Relaxed structures: Fm-3m Th(111) on P6322 CaTa4O11(11-20)

12 cells of Th(111) on 1 of CaTa4O11(11-20), with [01-1] along [1-100]; the film is strained by +0.8% and −0.2% in the plane and +0.6% along its normal. The learned potential PET-MAD placed the film on the substrate, for up to three pairs of terminations. DFT then relaxed up to 6 Å on each side of the interface, with the rest of the substrate held and the rest of the film rigid, and the same atoms of each slab alone.

The interface (Ca12O132Ta48Th48), relaxed in r2SCAN+rVV10:
240
Lattice="10.7429 0 0 0 12.2757 0 0 0 43.2" pbc="T T F"
O 4.411 1.654 7.231
O 6.337 10.621 7.236
O 1.32 6.941 7.348
O 9.409 5.312 7.353
Ta 5.375 -0.001 7.784
O 6.992 0.91 8.152
O 3.749 11.377 8.164
Ca 7.361 3.242 8.397
O 6.97 5.642 8.368
O 3.769 6.638 8.377
Ca 3.389 9.039 8.408
Ta 3.685 3.005 8.455
O 2.285 4.222 8.479
O 8.464 8.045 8.469
Ta 7.066 9.264 8.454
O 5.163 4.028 8.763
O 5.585 8.247 8.769
Ta 8.939 5.995 8.877
Ta 1.804 6.277 8.874
O 9.233 0.004 9.079
O 1.512 12.274 9.081
Ta 5.373 6.138 9.327
O 0.001 6.135 9.668
O 5.378 12.271 9.724
O 8.783 4.226 9.775
O 1.95 8.054 9.767
O 3.383 1.999 9.941
O 7.375 10.27 9.936
Ta 7.479 0.179 10.175
Ta 3.265 12.1 10.175
Ta -0.001 -0.001 10.251
O 7.626 2.018 10.391
O 3.116 10.26 10.394
O 10.436 1.911 10.701
O 4.226 5.542 10.711
O 6.528 6.726 10.709
O 0.307 10.365 10.699
O 1.796 5.721 11.242
O 8.953 6.561 11.245
O 1.792 0.446 11.341
O 8.951 11.832 11.34
Ta 9.021 3.133 11.39
Ta 1.722 9.14 11.388
Ca 1.727 3.035 11.486
Ca 9.018 9.238 11.491
O 6.713 0.038 12.033
O 10.499 4.184 12.026
O 0.245 8.094 12.029
O 4.034 12.24 12.033
Ta 0.004 6.138 12.107
O 7.66 4.26 12.271
O 3.085 8.014 12.265
Ta 3.416 6.071 12.418
Ta 7.337 6.202 12.419
O 0 0 12.88
O 8.717 1.916 12.909
O 3.262 4.186 12.868
O 5.371 6.138 12.851
O 7.478 8.091 12.866
O 2.026 10.359 12.909
Ta 1.932 0 13.301
Ta 8.811 0 13.301
O 2.318 1.916 13.416
O 8.425 10.359 13.416
Ta 5.371 0 13.546
O 1.33 6.138 13.648
O 9.413 6.138 13.648
O 5.079 1.916 13.823
O 5.664 10.359 13.823
O 7.162 0.428 14.416
Ta 3.581 3.069 14.416
Ca 7.162 3.069 14.416
O 7.162 5.71 14.416
O 3.581 6.566 14.416
Ca 3.581 9.207 14.416
Ta 7.162 9.207 14.416
O 3.581 11.848 14.416
O 5.079 4.222 15.01
O 5.664 8.054 15.01
O 1.33 0 15.184
O 9.413 0 15.184
Ta 5.371 6.138 15.287
O 2.318 4.222 15.417
O 8.425 8.054 15.417
Ta 1.932 6.138 15.532
Ta 8.811 6.138 15.532
O 8.717 4.222 15.924
O 2.026 8.054 15.924
O 5.371 0 15.982
O 3.346 1.916 16.01
O 0 6.138 15.952
O 7.397 10.359 16.01
Ta 3.439 0 16.402
Ta 7.303 0 16.402
O 7.69 1.916 16.517
O 3.053 10.359 16.517
Ta 0 0 16.647
O 4.041 6.138 16.75
O 6.702 6.138 16.75
O 10.45 1.916 16.924
O 0.293 10.359 16.924
O 1.79 0.428 17.517
Ca 1.79 3.069 17.517
Ta 8.952 3.069 17.517
O 1.79 5.71 17.517
O 8.952 6.566 17.517
Ta 1.79 9.207 17.517
Ca 8.952 9.207 17.517
O 8.952 11.848 17.517
O 10.45 4.222 18.111
O 0.293 8.054 18.111
O 4.041 0 18.285
O 6.702 0 18.285
Ta 0 6.138 18.388
O 7.69 4.222 18.518
O 3.053 8.054 18.518
Ta 3.439 6.138 18.633
Ta 7.303 6.138 18.633
O 3.346 4.222 19.025
O 7.397 8.054 19.025
O 0 0 19.083
O 8.717 1.916 19.111
O 5.371 6.138 19.053
O 2.026 10.359 19.111
Ta 1.932 0 19.503
Ta 8.811 0 19.503
O 2.318 1.916 19.618
O 8.425 10.359 19.618
Ta 5.371 0 19.748
O 1.33 6.138 19.851
O 9.413 6.138 19.851
O 5.079 1.916 20.026
O 5.664 10.359 20.026
Ta 3.591 3.078 20.605
Ca 7.144 3.079 20.584
O 7.179 5.693 20.607
O 3.571 6.571 20.619
Ca 3.583 9.164 20.61
Ta 7.156 9.201 20.607
O 7.123 0.383 20.674
O 3.613 11.895 20.662
O 5.076 4.216 21.223
O 5.671 8.059 21.202
O 9.421 0 21.327
O 1.347 0.003 21.365
Ta 5.388 6.139 21.535
O 2.302 4.206 21.623
O 8.463 8.071 21.63
Ta 8.812 6.161 21.748
Ta 1.904 6.108 21.754
O 8.747 4.198 22.071
O 0.02 6.056 22.068
O 1.957 8.03 22.127
O 3.312 1.921 22.225
O 7.405 10.374 22.218
O 5.328 12.266 22.466
Ta 3.341 0.024 22.668
O 3.013 10.374 22.704
Ta 7.234 12.245 22.715
Ta 10.67 0.021 22.752
O 7.614 1.886 22.759
O 3.994 6.155 22.929
O 6.796 6.169 22.89
O 0.24 10.336 23.006
O 10.36 1.913 23.06
Ca 1.629 3.011 23.515
Ta 1.716 9.241 23.633
Ca 8.96 9.283 23.628
O 1.618 0.41 23.726
Ta 8.834 3.126 23.65
O 9.063 6.465 23.811
O 9.018 11.863 23.794
O 1.777 5.603 23.966
O 0.319 8.061 24.471
O 3.796 0.012 24.625
O 10.404 4.005 24.571
O 7.555 4.197 24.65
O 3.175 8.213 24.632
O 6.816 12.211 24.669
Ta 10.718 6.03 24.833
Ta 3.488 6.284 24.889
Ta 7.379 6.373 24.914
O 7.332 8.3 24.977
O 5.426 6.117 25.22
O 1.761 10.297 25.33
O 8.727 1.989 25.363
O 1.944 2.175 25.733
Ta 2.045 0.048 25.762
Ta 8.573 0.006 25.852
O 10.71 0.336 26.036
O 9.222 10.3 26.075
O 3.357 4.827 26.234
Th 5.333 12.128 26.331
Th 10.656 2.685 26.765
Th 7.139 3.201 26.762
Th 0.071 8.596 26.823
Th 3.403 9.017 26.864
Th 7.321 9.215 27.085
Th 3.572 2.792 27.371
Th 5.399 6.149 27.564
Th 1.771 5.88 27.719
Th 8.984 5.992 27.735
Th 10.449 11.467 28.079
Th 3.083 11.859 28.44
Th 7.49 0.64 29.181
Th 9.05 3.737 30.235
Th 5.473 10.011 30.257
Th 1.877 3.916 30.362
Th 5.575 3.955 30.36
Th 8.957 9.918 30.412
Th 3.749 6.954 30.494
Th 7.315 6.972 30.525
Th 1.845 9.84 30.478
Th 0.052 6.934 30.572
Th 0.241 0.884 30.656
Th 3.975 1.071 30.799
Th 1.999 1.879 33.364
Th 5.58 1.879 33.364
Th 9.161 1.879 33.364
Th 0.208 4.948 33.364
Th 3.789 4.948 33.364
Th 7.37 4.948 33.364
Th 1.999 8.017 33.364
Th 5.58 8.017 33.364
Th 9.161 8.017 33.364
Th 0.208 11.086 33.364
Th 3.789 11.086 33.364
Th 7.37 11.086 33.364
Th 0.197 2.904 36.097
Th 3.778 2.904 36.097
Th 7.359 2.904 36.097
Th 1.987 5.973 36.097
Th 5.568 5.973 36.097
Th 9.149 5.973 36.097
Th 0.197 9.042 36.097
Th 3.778 9.042 36.097
Th 7.359 9.042 36.097
Th 1.987 12.111 36.097
Th 5.568 12.111 36.097
Th 9.149 12.111 36.097

The strained slab of Fm-3m Th(111) alone (Th48), relaxed in r2SCAN+rVV10:
48
Lattice="10.7429 0 0 0 12.2757 0 0 0 21.6" pbc="T T F"
Th 2.321 0.01 6.529
Th 5.906 0.011 6.528
Th 9.488 0.015 6.527
Th 0.537 3.08 6.527
Th 4.116 3.086 6.528
Th 7.693 3.079 6.53
Th 5.906 6.146 6.529
Th 2.323 6.152 6.527
Th 9.489 6.153 6.529
Th 0.538 9.215 6.528
Th 4.117 9.221 6.529
Th 7.696 9.221 6.527
Th 0.538 0.991 9.385
Th 4.117 0.991 9.382
Th 7.699 0.99 9.385
Th 2.328 4.061 9.384
Th 5.91 4.059 9.386
Th 9.49 4.06 9.382
Th 0.537 7.128 9.386
Th 4.119 7.128 9.383
Th 7.699 7.13 9.383
Th 2.328 10.195 9.385
Th 5.909 10.199 9.385
Th 9.49 10.199 9.383
Th 2.331 1.942 12.228
Th 5.912 1.942 12.228
Th 9.493 1.942 12.228
Th 0.54 5.011 12.228
Th 4.122 5.011 12.228
Th 7.702 5.011 12.228
Th 2.331 8.08 12.228
Th 5.912 8.08 12.228
Th 9.493 8.08 12.228
Th 0.54 11.149 12.228
Th 4.122 11.149 12.228
Th 7.702 11.149 12.228
Th 0.529 2.967 14.961
Th 4.11 2.967 14.961
Th 7.691 2.967 14.961
Th 2.32 6.036 14.961
Th 5.9 6.036 14.961
Th 9.481 6.036 14.961
Th 0.529 9.105 14.961
Th 4.11 9.105 14.961
Th 7.691 9.105 14.961
Th 2.32 12.174 14.961
Th 5.9 12.174 14.961
Th 9.481 12.174 14.961

The interface (Ca12O132Ta48Th48), relaxed in r2SCAN+rVV10:
240
Lattice="10.7429 0 0 0 12.2757 0 0 0 43.2" pbc="T T F"
O 5.37 0.006 7.362
O 3.036 1.627 7.455
O 7.697 10.645 7.46
O 7.832 1.821 7.925
O 2.901 10.46 7.917
Ta 3.602 0.031 8.06
Ta 7.137 12.245 8.061
O 10.485 1.807 8.181
O 0.252 10.463 8.181
O 4.649 6.042 8.552
O 6.097 6.24 8.553
Ta 10.742 12.272 8.69
Ca 1.851 3.229 8.92
Ca 8.885 9.044 8.922
O 1.816 5.648 8.985
O 8.926 6.63 8.984
O 1.81 0.277 9.134
Ta 8.912 2.917 9.14
Ta 1.831 9.356 9.137
O 8.928 11.999 9.139
O 10.365 4.225 9.293
O 0.378 8.052 9.295
O 7.659 4.176 9.764
O 3.086 8.096 9.757
O 4.067 0.08 9.902
Ta 0.002 6.137 9.872
O 6.657 12.199 9.895
Ta 3.465 6.107 10.091
Ta 7.286 6.167 10.091
O 3.392 4.188 10.558
O 7.35 8.088 10.559
O 8.831 1.957 10.705
O 1.916 10.316 10.703
O 0.001 12.274 10.674
O 5.372 6.136 10.848
Ta 2.008 0.11 11.139
O 2.268 1.956 11.126
O 8.469 10.322 11.129
Ta 8.736 12.165 11.142
Ta 5.371 0 11.424
O 9.465 6.08 11.357
O 1.272 6.192 11.361
O 5.07 1.913 11.599
O 5.671 10.361 11.6
O 7.213 5.664 12.106
O 3.528 6.615 12.103
O 7.167 0.5 12.158
Ta 3.614 3.138 12.194
Ta 7.125 9.136 12.194
O 3.574 11.776 12.16
Ca 7.158 3.138 12.266
Ca 3.582 9.139 12.267
O 5.093 4.186 12.836
O 5.646 8.091 12.838
O 1.324 0.019 12.908
O 9.418 12.26 12.91
Ta 5.371 6.138 13.024
O 2.318 4.222 13.155
O 8.425 8.054 13.155
Ta 1.932 6.138 13.27
Ta 8.811 6.138 13.27
O 5.371 0 13.72
O 3.346 1.916 13.748
O 8.717 4.222 13.662
O 0 6.138 13.69
O 2.026 8.054 13.662
O 7.397 10.359 13.748
Ta 3.439 0 14.14
Ta 7.303 0 14.14
O 7.69 1.916 14.255
O 3.053 10.359 14.255
Ta 0 0 14.385
O 4.041 6.138 14.487
O 6.702 6.138 14.487
O 10.45 1.916 14.662
O 0.293 10.359 14.662
O 1.79 0.428 15.255
Ca 1.79 3.069 15.255
Ta 8.952 3.069 15.255
O 1.79 5.71 15.255
O 8.952 6.566 15.255
Ta 1.79 9.207 15.255
Ca 8.952 9.207 15.255
O 8.952 11.848 15.255
O 10.45 4.222 15.849
O 0.293 8.054 15.849
O 4.041 0 16.023
O 6.702 0 16.023
Ta 0 6.138 16.125
O 7.69 4.222 16.256
O 3.053 8.054 16.256
Ta 3.439 6.138 16.371
Ta 7.303 6.138 16.371
O 0 0 16.821
O 8.717 1.916 16.849
O 3.346 4.222 16.763
O 5.371 6.138 16.791
O 7.397 8.054 16.763
O 2.026 10.359 16.849
Ta 1.932 0 17.241
Ta 8.811 0 17.241
O 2.318 1.916 17.356
O 8.425 10.359 17.356
Ta 5.371 0 17.486
O 1.33 6.138 17.589
O 9.413 6.138 17.589
O 5.079 1.916 17.763
O 5.664 10.359 17.763
O 7.162 0.428 18.357
Ta 3.581 3.069 18.357
Ca 7.162 3.069 18.357
O 7.162 5.71 18.357
O 3.581 6.566 18.357
Ca 3.581 9.207 18.357
Ta 7.162 9.207 18.357
O 3.581 11.848 18.357
O 5.079 4.222 18.95
O 5.664 8.054 18.95
O 1.33 0 19.124
O 9.413 0 19.124
Ta 5.371 6.138 19.227
O 2.318 4.222 19.357
O 8.425 8.054 19.357
Ta 1.932 6.138 19.472
Ta 8.811 6.138 19.472
O 5.371 0 19.922
O 8.717 4.222 19.864
O 0 6.138 19.892
O 2.026 8.054 19.864
O 3.346 1.916 19.95
O 7.397 10.359 19.95
Ta 3.439 0 20.342
Ta 7.303 0 20.342
O 7.705 1.905 20.425
O 3.063 10.374 20.451
Ta 10.736 12.244 20.645
O 4.08 6.066 20.688
O 6.758 6.177 20.673
O 10.452 1.894 20.811
O 0.276 10.336 20.816
Ca 1.74 3 21.335
Ta 8.986 3.078 21.393
O 1.804 5.701 21.391
O 8.973 6.641 21.404
Ta 1.796 9.171 21.433
Ca 8.999 9.2 21.379
O 1.819 0.415 21.502
O 8.919 11.837 21.546
O 10.49 4.203 21.977
O 0.291 8.072 22.051
Ta 0.019 6.131 22.192
O 6.7 0.118 22.271
O 7.674 4.253 22.306
O 3.121 8.025 22.262
O 4.006 12.259 22.329
Ta 3.43 6.069 22.613
Ta 7.36 6.184 22.573
O 3.258 3.99 22.653
O 5.412 6.303 22.94
O 8.776 2.04 23.032
O 7.515 8.132 23.027
O 2.052 10.251 23.047
O 0.033 12.256 23.005
Ta 2.071 12.164 23.499
Ta 8.875 0.188 23.577
O 9.4 6.048 23.61
O 1.485 6.174 23.603
Ta 5.442 0.063 23.786
O 2.063 1.763 23.98
Ca 3.918 9.311 24.007
Ca 7.066 3.071 24.195
O 5.958 10.47 24.151
O 8.743 10.549 24.155
O 4.964 1.943 24.251
Ta 3.633 3.526 24.515
O 7.103 5.459 24.502
O 3.723 7.113 24.564
O 7.216 0.679 24.724
Ta 7.402 9.19 24.718
O 3.679 11.734 24.707
Ta 5.076 5.665 24.94
O 9.708 0.742 25.341
O 1.247 11.736 25.329
Ta 2.134 6.037 25.441
O 8.556 7.74 25.446
O 1.899 4.016 25.52
Ta 8.916 5.788 25.529
O 0.115 5.925 25.982
O 6.074 8.61 26.016
Th 1.165 1.742 26.125
O 5.225 3.833 26.063
O 8.579 3.928 26.117
O 2.116 7.878 26.217
Th 9.858 10.791 26.485
Th 4.819 1.484 26.869
Th 2.667 10.959 27.139
Th 8.376 1.504 27.199
Th 4.253 7.785 27.392
Th 6.178 10.816 27.416
Th 6.74 4.707 27.699
Th 7.859 7.822 27.732
Th 0.526 7.859 27.746
Th 3.365 4.401 27.767
Th 10.527 4.356 27.844
Th 0.662 12.098 29.796
Th 2.468 2.709 30.167
Th 6.11 2.759 30.299
Th 8.032 11.941 30.305
Th 4.4 11.986 30.325
Th 9.656 2.779 30.421
Th 2.583 9.028 30.385
Th 6.159 8.986 30.425
Th 9.798 9.009 30.41
Th 1.036 5.845 30.475
Th 4.577 5.949 30.501
Th 8.216 5.939 30.457
Th 2.704 0.78 33.25
Th 6.285 0.78 33.25
Th 9.866 0.78 33.25
Th 0.914 3.849 33.25
Th 4.495 3.849 33.25
Th 8.076 3.849 33.25
Th 2.704 6.918 33.25
Th 6.285 6.918 33.25
Th 9.866 6.918 33.25
Th 0.914 9.987 33.25
Th 4.495 9.987 33.25
Th 8.076 9.987 33.25
Th 0.902 1.805 35.984
Th 4.483 1.805 35.984
Th 8.064 1.805 35.984
Th 2.693 4.874 35.984
Th 6.274 4.874 35.984
Th 9.855 4.874 35.984
Th 0.902 7.943 35.984
Th 4.483 7.943 35.984
Th 8.064 7.943 35.984
Th 2.693 11.012 35.984
Th 6.274 11.012 35.984
Th 9.855 11.012 35.984

The interface (Ca12O132Ta48Th48), relaxed in r2SCAN+rVV10:
240
Lattice="10.7429 0 0 0 12.2757 0 0 0 43.2" pbc="T T F"
O 1.983 4.769 7.078
O 8.697 7.563 7.139
O 2.785 1.218 7.72
O 7.842 10.995 7.779
O 8.667 4.186 8.053
O 1.931 8.107 8.07
O 5.326 0.01 8.246
Ta 8.698 6.116 8.205
Ta 1.929 6.174 8.199
Ca 1.54 2.941 8.396
O 10.681 6.133 8.506
Ca 9.132 9.335 8.525
O 7.667 1.763 8.665
O 2.982 10.507 8.688
Ta 7.121 0.006 8.839
O 10.337 1.727 8.787
O 0.325 10.58 8.824
Ta 3.526 12.258 8.834
O 6.87 6.218 8.939
O 3.664 6.14 9.065
Ta 10.719 0.029 9.501
Ta 8.74 3.124 9.698
Ta 1.848 9.158 9.716
O 1.789 0.527 9.918
O 8.907 11.811 9.92
O 1.652 5.329 9.958
O 8.924 6.783 10.024
O 10.189 4.198 10.345
O 0.397 8.047 10.326
O 4.022 0.112 10.742
O 7.52 4.226 10.689
O 6.646 12.14 10.727
Ta 10.678 6.1 10.764
Ta 7.062 6.22 10.836
O 3.058 8.116 10.754
Ta 3.285 6.057 10.968
O 5.243 6.164 11.223
O 8.643 1.877 11.283
O 1.964 10.438 11.289
O 3.452 4.225 11.437
O 7.225 8.051 11.398
O 10.72 0.056 11.486
Ta 2.003 0.028 11.908
Ta 8.716 12.262 11.913
O 8.379 10.402 12.043
O 2.342 1.89 12.065
O 1.395 6.212 12.153
Ta 5.355 12.267 12.208
O 9.559 6.038 12.306
O 5.101 1.914 12.455
O 5.634 10.356 12.469
O 7.147 5.731 12.915
O 7.152 0.492 13.007
Ta 3.578 3.072 12.977
Ca 7.159 3.143 12.951
O 3.589 6.582 12.972
Ca 3.574 9.15 12.956
Ta 7.166 9.179 12.963
O 3.57 11.773 13.009
O 5.079 4.222 13.588
O 5.664 8.054 13.588
O 1.33 0 13.763
O 9.413 0 13.763
Ta 5.371 6.138 13.865
O 2.318 4.222 13.996
O 8.425 8.054 13.996
Ta 1.932 6.138 14.111
Ta 8.811 6.138 14.111
O 8.717 4.222 14.503
O 0 6.138 14.531
O 2.026 8.054 14.503
O 5.371 0 14.561
O 3.346 1.916 14.589
O 7.397 10.359 14.589
Ta 3.439 0 14.981
Ta 7.303 0 14.981
O 7.69 1.916 15.096
O 3.053 10.359 15.096
Ta 0 0 15.226
O 4.041 6.138 15.328
O 6.702 6.138 15.328
O 10.45 1.916 15.503
O 0.293 10.359 15.503
O 1.79 0.428 16.096
Ca 1.79 3.069 16.096
Ta 8.952 3.069 16.096
O 1.79 5.71 16.096
O 8.952 6.566 16.096
Ta 1.79 9.207 16.096
Ca 8.952 9.207 16.096
O 8.952 11.848 16.096
O 10.45 4.222 16.69
O 0.293 8.054 16.69
O 4.041 0 16.864
O 6.702 0 16.864
Ta 0 6.138 16.967
O 7.69 4.222 17.097
O 3.053 8.054 17.097
Ta 3.439 6.138 17.212
Ta 7.303 6.138 17.212
O 3.346 4.222 17.604
O 5.371 6.138 17.632
O 7.397 8.054 17.604
O 0 0 17.662
O 8.717 1.916 17.69
O 2.026 10.359 17.69
Ta 1.932 0 18.082
Ta 8.811 0 18.082
O 2.318 1.916 18.197
O 8.425 10.359 18.197
Ta 5.371 0 18.328
O 1.33 6.138 18.43
O 9.413 6.138 18.43
O 5.079 1.916 18.604
O 5.664 10.359 18.604
O 7.162 0.428 19.198
Ta 3.581 3.069 19.198
Ca 7.162 3.069 19.198
O 7.162 5.71 19.198
O 3.581 6.566 19.198
Ca 3.581 9.207 19.198
Ta 7.162 9.207 19.198
O 3.581 11.848 19.198
O 5.079 4.222 19.791
O 5.664 8.054 19.791
O 1.33 0 19.965
O 9.413 0 19.965
Ta 5.371 6.138 20.068
O 2.318 4.222 20.198
O 8.425 8.054 20.198
Ta 1.932 6.138 20.313
Ta 8.811 6.138 20.313
O 1.916 8.087 20.598
O 8.73 4.195 20.672
O 0.012 6.086 20.703
O 3.322 1.882 20.77
O 7.419 10.38 20.775
O 5.377 12.272 20.872
Ta 3.449 12.269 21.241
Ta 7.309 12.267 21.236
O 7.665 1.905 21.323
O 3.063 10.377 21.281
O 3.981 6.169 21.44
Ta 0.01 12.256 21.392
O 6.788 6.151 21.498
O 10.45 1.91 21.639
O 0.285 10.354 21.625
Ca 1.74 3.012 22.178
Ta 1.779 9.167 22.228
Ca 9.039 9.238 22.15
Ta 8.992 3.075 22.254
O 9.02 6.573 22.258
O 1.768 0.434 22.359
O 1.759 5.774 22.405
O 8.984 11.782 22.368
O 10.467 4.195 22.899
O 0.33 8.05 22.982
O 3.137 8.081 23.036
O 3.61 4.087 23.068
Ta 10.711 6.109 23.22
O 6.745 12.231 23.157
O 4.012 12.273 23.186
O 7.77 4.309 23.306
Ta 3.465 6.088 23.394
Ta 7.41 6.26 23.422
O 7.429 8.263 23.405
O 5.412 6.292 23.618
O 8.808 1.849 23.793
O 1.982 10.381 23.818
O 0.02 12.252 24.103
Ta 1.97 0.006 24.382
Ta 8.793 12.214 24.378
O 2.446 1.905 24.537
O 9.219 6.348 24.558
Ta 5.383 12.21 24.649
Ta 3.872 3.39 24.794
O 8.379 10.351 24.805
Ca 7.127 2.806 24.865
Ca 3.623 9.247 24.858
O 0.827 5.892 24.968
O 5.717 10.336 25.038
Ta 7.004 8.806 25.238
O 3.24 6.976 25.322
O 4.939 1.711 25.395
O 6.999 6.726 25.418
O 7.157 0.55 25.46
O 5.619 4.212 25.46
O 3.594 11.646 25.57
Ta 5.016 6.093 25.655
O 9.355 0.058 26.332
O 5.31 8.224 26.318
O 1.422 0.046 26.394
Th 10.209 7.127 26.51
Th 1.861 4.622 26.71
Th 3.497 1.111 27.335
Th 8.837 10.261 27.357
Th 10.652 1.331 27.669
Th 5.279 10.349 27.666
Th 7.076 1.03 27.768
Th 3.335 7.416 27.849
Th 1.554 10.274 27.779
Th 5.289 4.139 27.929
Th 7.012 7.137 27.942
Th 8.841 4.18 27.961
Th 0.052 5.315 30.243
Th 1.713 2.268 30.395
Th 8.952 8.271 30.449
Th 3.469 11.379 30.505
Th 10.632 11.4 30.504
Th 5.234 2.128 30.614
Th 3.491 5.259 30.618
Th 7.093 11.375 30.634
Th 8.87 2.188 30.706
Th 1.657 8.291 30.662
Th 5.289 8.358 30.719
Th 7.121 5.246 30.773
Th 1.705 0.106 33.47
Th 5.286 0.106 33.47
Th 8.867 0.106 33.47
Th 3.495 3.175 33.47
Th 7.076 3.175 33.47
Th 10.657 3.175 33.47
Th 1.705 6.244 33.47
Th 5.286 6.244 33.47
Th 8.867 6.244 33.47
Th 3.495 9.313 33.47
Th 7.076 9.313 33.47
Th 10.657 9.313 33.47
Th 3.484 1.131 36.204
Th 7.064 1.131 36.204
Th 10.646 1.131 36.204
Th 1.693 4.2 36.204
Th 5.274 4.2 36.204
Th 8.855 4.2 36.204
Th 3.484 7.269 36.204
Th 7.064 7.269 36.204
Th 10.646 7.269 36.204
Th 1.693 10.338 36.204
Th 5.274 10.338 36.204
Th 8.855 10.338 36.204
